Relaxed surfaces of Mn2Fe6As7Ge (Pm)

Miller indices refer to the conventional cell with roughly a = 5.5 Å, b = 6.8 Å, c = 6.2 Å, beta = 90.2°. A slab's termination, or an adsorbate's site, needn't be the most stable one. Unless it was free, the lattice is the bulk crystal's, which may come from another functional.

A (10-1) slab with H added as an adsorbate (21 As, 18 Fe, 3 Ge, 1 H and 6 Mn atoms, net moment 9 μB), relaxed in RPBE with the first 24 atoms held:
49
Lattice="6.7399 0 0 0 8.2561 0 0 0 25.5817" pbc="T T F"
As 0 4.18 5.834
As 3.37 4.143 5.867
As 3.37 7.565 6.349
Ge 0 7.553 6.462
Mn 0 1.775 6.628
Fe 1.688 5.735 6.619
Fe 5.051 5.735 6.619
Mn 3.37 1.75 6.669
Fe 1.737 8.15 8.214
Fe 5.003 8.15 8.214
Fe 0 4.039 8.253
Fe 3.37 4.023 8.279
As 1.666 2.299 8.475
As 5.074 2.299 8.475
As 1.683 5.717 8.949
As 5.057 5.717 8.949
As 0 7.93 10.011
As 3.37 7.889 10.034
Ge 0 3.035 10.644
Fe 1.72 1.273 10.729
Fe 5.02 1.273 10.729
As 3.37 3.051 10.667
Mn 0 5.486 10.752
Mn 3.37 5.461 10.773
Fe 1.692 3.626 12.389
Fe 5.048 3.626 12.389
Fe 0 7.792 12.396
Fe 3.37 7.753 12.416
As 1.635 6.004 12.558
As 5.104 6.004 12.558
As 1.661 1.183 13.09
As 5.079 1.183 13.09
As 0 3.399 14.13
As 3.37 3.377 14.115
As 3.37 6.777 14.629
Mn 3.37 1.005 14.919
Fe 1.726 5.008 14.878
Fe 5.014 5.008 14.878
Ge 0 6.775 14.924
Mn 0 0.954 15.033
Fe 3.37 3.318 16.465
Fe 0 3.35 16.484
Fe 2.109 7.338 16.545
Fe 4.631 7.338 16.545
As 1.714 1.504 16.806
As 5.026 1.504 16.806
As 1.724 4.951 17.241
As 5.015 4.951 17.241
H 3.37 7.306 17.664

A (10-1) slab with H added as an adsorbate (21 As, 18 Fe, 3 Ge, 1 H and 6 Mn atoms, net moment 7.9 μB), relaxed in RPBE with the first 24 atoms held:
49
Lattice="6.7399 0 0 0 8.2561 0 0 0 25.5817" pbc="T T F"
As 1.745 4.946 5.821
As 4.995 4.946 5.821
As 1.711 1.466 6.248
As 5.029 1.466 6.248
Fe 0 3.336 6.566
Fe 3.37 3.277 6.585
Fe 1.965 7.314 6.599
Fe 4.775 7.314 6.599
Mn 0 0.971 8.089
Mn 3.37 0.966 8.139
Fe 1.703 4.965 8.19
Fe 5.036 4.965 8.19
Ge 0 6.773 8.194
As 3.37 6.752 8.397
As 3.37 3.338 8.926
As 0 3.379 8.949
As 1.683 1.165 10.011
As 5.057 1.165 10.011
As 1.666 5.982 10.5
As 5.073 5.982 10.5
Fe 1.711 3.606 10.688
Fe 5.029 3.606 10.688
Fe 0 7.749 10.694
Fe 3.37 7.723 10.661
Fe 1.73 1.245 12.346
Mn 3.368 5.437 12.292
Mn 0 5.468 12.315
Fe 5.012 1.248 12.373
As 3.383 3.038 12.412
Ge 6.725 3.017 12.435
As 3.379 7.854 13.052
As 6.733 7.906 13.096
As 1.684 5.681 14.108
As 5.053 5.68 14.105
As 1.664 2.283 14.533
As 5.065 2.255 14.705
Fe 3.366 3.994 14.806
Fe 6.737 4.01 14.826
Fe 1.753 8.106 14.829
Fe 4.978 8.147 14.915
Fe 1.677 5.709 16.436
Fe 5.052 5.728 16.424
Mn 3.152 1.736 16.485
Mn 0.184 1.765 16.495
Ge 0.012 7.535 16.591
As 3.354 7.527 16.726
As 3.384 4.158 17.203
As 6.712 4.182 17.238
H 1.664 1.69 17.434

A (10-1) slab (21 As, 18 Fe, 3 Ge and 6 Mn atoms, net moment 8.9 μB), relaxed in RPBE with the first 24 atoms held:
48
Lattice="6.7399 0 0 0 8.2561 0 0 0 25.5817" pbc="T T F"
As 0 4.18 5.834
As 3.37 4.143 5.867
As 3.37 7.565 6.349
Ge 0 7.553 6.462
Mn 0 1.775 6.628
Fe 1.688 5.735 6.619
Fe 5.051 5.735 6.619
Mn 3.37 1.75 6.669
Fe 1.737 8.15 8.214
Fe 5.003 8.15 8.214
Fe 0 4.039 8.253
Fe 3.37 4.023 8.279
As 1.666 2.299 8.475
As 5.074 2.299 8.475
As 1.683 5.717 8.949
As 5.057 5.717 8.949
As 0 7.93 10.011
As 3.37 7.889 10.034
Ge 0 3.035 10.644
Fe 1.72 1.273 10.729
Fe 5.02 1.273 10.729
As 3.37 3.051 10.667
Mn 0 5.486 10.752
Mn 3.37 5.461 10.773
Fe 1.699 3.62 12.39
Fe 5.041 3.62 12.39
Fe 3.37 7.738 12.423
Fe 0 7.79 12.398
As 1.639 5.999 12.553
As 5.101 5.999 12.553
As 1.675 1.175 13.091
As 5.065 1.175 13.091
As 0 3.383 14.124
As 3.37 3.366 14.129
As 3.37 6.765 14.663
Mn 3.37 0.987 14.939
Fe 1.698 4.985 14.877
Fe 5.042 4.985 14.877
Ge 0 6.791 14.885
Mn 0 0.984 15.013
Fe 3.37 3.292 16.477
Fe 0 3.356 16.51
Fe 1.98 7.329 16.476
Fe 4.76 7.329 16.476
As 1.713 1.485 16.831
As 5.027 1.485 16.831
As 1.752 4.962 17.246
As 4.988 4.962 17.246

A (10-1) slab with S added as an adsorbate (21 As, 18 Fe, 3 Ge, 6 Mn and 1 S atoms, net moment 8.8 μB), relaxed in RPBE with the first 24 atoms held:
49
Lattice="6.7399 0 0 0 8.2561 0 0 0 25.5817" pbc="T T F"
As 0 4.18 5.834
As 3.37 4.143 5.867
As 3.37 7.565 6.349
Ge 0 7.553 6.462
Mn 0 1.775 6.628
Fe 1.688 5.735 6.619
Fe 5.051 5.735 6.619
Mn 3.37 1.75 6.669
Fe 1.737 8.15 8.214
Fe 5.003 8.15 8.214
Fe 0 4.039 8.253
Fe 3.37 4.023 8.279
As 1.666 2.299 8.475
As 5.074 2.299 8.475
As 1.683 5.717 8.949
As 5.057 5.717 8.949
As 0 7.93 10.011
As 3.37 7.889 10.034
Ge 0 3.035 10.644
Fe 1.72 1.273 10.729
Fe 5.02 1.273 10.729
As 3.37 3.051 10.667
Mn 0 5.486 10.752
Mn 3.37 5.461 10.773
Fe 1.704 3.627 12.383
Fe 5.036 3.627 12.382
Fe 3.37 7.737 12.416
Fe 0 7.773 12.394
As 1.647 6.001 12.579
As 5.093 6.002 12.579
As 1.67 1.17 13.083
As 5.07 1.17 13.083
As 0 3.384 14.101
As 3.37 3.356 14.109
As 3.37 6.778 14.723
Mn 3.37 0.973 14.915
Fe 1.732 4.988 14.879
Fe 5.008 4.988 14.878
Ge 0 6.758 14.912
Mn 0 0.94 14.971
Fe 0 3.303 16.425
Fe 3.37 3.303 16.465
Fe 1.962 7.35 16.575
Fe 4.778 7.35 16.575
As 1.681 1.515 16.753
As 5.059 1.514 16.753
As 1.668 4.894 17.232
As 5.072 4.894 17.231
S 3.37 7.369 18.248

A (10-1) slab with S added as an adsorbate (21 As, 18 Fe, 3 Ge, 6 Mn and 1 S atoms, net moment 7.3 μB), relaxed in RPBE with the first 24 atoms held:
49
Lattice="6.7399 0 0 0 8.2561 0 0 0 25.5817" pbc="T T F"
As 1.745 4.946 5.821
As 4.995 4.946 5.821
As 1.711 1.466 6.248
As 5.029 1.466 6.248
Fe 0 3.336 6.566
Fe 3.37 3.277 6.585
Fe 1.965 7.314 6.599
Fe 4.775 7.314 6.599
Mn 0 0.971 8.089
Mn 3.37 0.966 8.139
Fe 1.703 4.965 8.19
Fe 5.036 4.965 8.19
Ge 0 6.773 8.194
As 3.37 6.752 8.397
As 3.37 3.338 8.926
As 0 3.379 8.949
As 1.683 1.165 10.011
As 5.057 1.165 10.011
As 1.666 5.982 10.5
As 5.073 5.982 10.5
Fe 1.711 3.606 10.688
Fe 5.029 3.606 10.688
Fe 0 7.749 10.694
Fe 3.37 7.723 10.661
Mn 3.367 5.438 12.282
Mn 0.002 5.462 12.307
Fe 1.725 1.252 12.354
Fe 5.015 1.254 12.371
As 3.379 3.038 12.427
Ge 6.728 3.016 12.452
As 3.38 7.859 13.042
As 6.732 7.904 13.081
As 1.687 5.677 14.094
As 5.051 5.689 14.085
As 1.663 2.276 14.591
As 5.061 2.254 14.73
Fe 3.368 3.999 14.812
Fe 6.736 4.028 14.833
Fe 1.743 8.115 14.805
Fe 4.99 8.145 14.885
Fe 1.688 5.723 16.416
Fe 5.045 5.741 16.391
Ge 0.023 7.516 16.537
Mn 3.188 1.699 16.579
Mn 0.127 1.753 16.567
As 3.357 7.497 16.635
As 3.393 4.172 17.196
As 6.713 4.219 17.229
S 1.626 1.484 18.218

A (10-1) slab (21 As, 18 Fe, 3 Ge and 6 Mn atoms, net moment 9 μB), relaxed in RPBE with the first 24 atoms held:
48
Lattice="6.7399 0 0 0 8.2561 0 0 0 25.5817" pbc="T T F"
As 1.745 4.946 5.821
As 4.995 4.946 5.821
As 1.711 1.466 6.248
As 5.029 1.466 6.248
Fe 0 3.336 6.566
Fe 3.37 3.277 6.585
Fe 1.965 7.314 6.599
Fe 4.775 7.314 6.599
Mn 0 0.971 8.089
Mn 3.37 0.966 8.139
Fe 1.703 4.965 8.19
Fe 5.036 4.965 8.19
Ge 0 6.773 8.194
As 3.37 6.752 8.397
As 3.37 3.338 8.926
As 0 3.379 8.949
As 1.683 1.165 10.011
As 5.057 1.165 10.011
As 1.666 5.982 10.5
As 5.073 5.982 10.5
Fe 1.711 3.606 10.688
Fe 5.029 3.606 10.688
Fe 0 7.749 10.694
Fe 3.37 7.723 10.661
Mn 3.37 5.441 12.295
Mn 0 5.469 12.319
Fe 1.73 1.245 12.357
Fe 5.009 1.245 12.357
Ge -0.001 3.017 12.429
As 3.369 3.04 12.406
As 3.369 7.857 13.059
As 6.739 7.909 13.096
As 1.684 5.685 14.115
As 5.054 5.684 14.115
As 1.666 2.274 14.603
As 5.071 2.274 14.604
Fe 3.368 4 14.797
Fe 6.739 4.013 14.823
Fe 1.741 8.125 14.874
Fe 4.997 8.125 14.875
Mn 3.367 1.724 16.414
Fe 1.684 5.708 16.448
Fe 5.052 5.706 16.449
Mn 0 1.747 16.451
Ge 6.739 7.524 16.618
As 3.368 7.534 16.739
As 3.368 4.123 17.206
As -0.001 4.155 17.241
